Relaxed surfaces of LaO2Si3 (P-3m1)

Miller indices refer to the conventional cell with roughly a = 3.9 Å, c = 15.6 Å. A slab's termination, or an adsorbate's site, needn't be the most stable one. Unless it was free, the lattice is the bulk crystal's, which may come from another functional.

A (0001) slab (2 La, 4 O and 6 Si atoms), relaxed in r2SCAN:
12
Lattice="3.913 0 0 -1.9565 3.3887 0 0 0 30.0721" pbc="T T F"
O 0 2.259 7.843
La 1.956 1.13 8.496
O 0 0 9.856
Si 0 0 11.508
Si 1.956 1.13 12.303
Si 1.956 1.13 14.657
Si 0 2.259 15.415
Si 0 2.259 17.769
Si 0 0 18.564
O 0 0 20.216
La 0 2.259 21.576
O 1.956 1.13 22.229
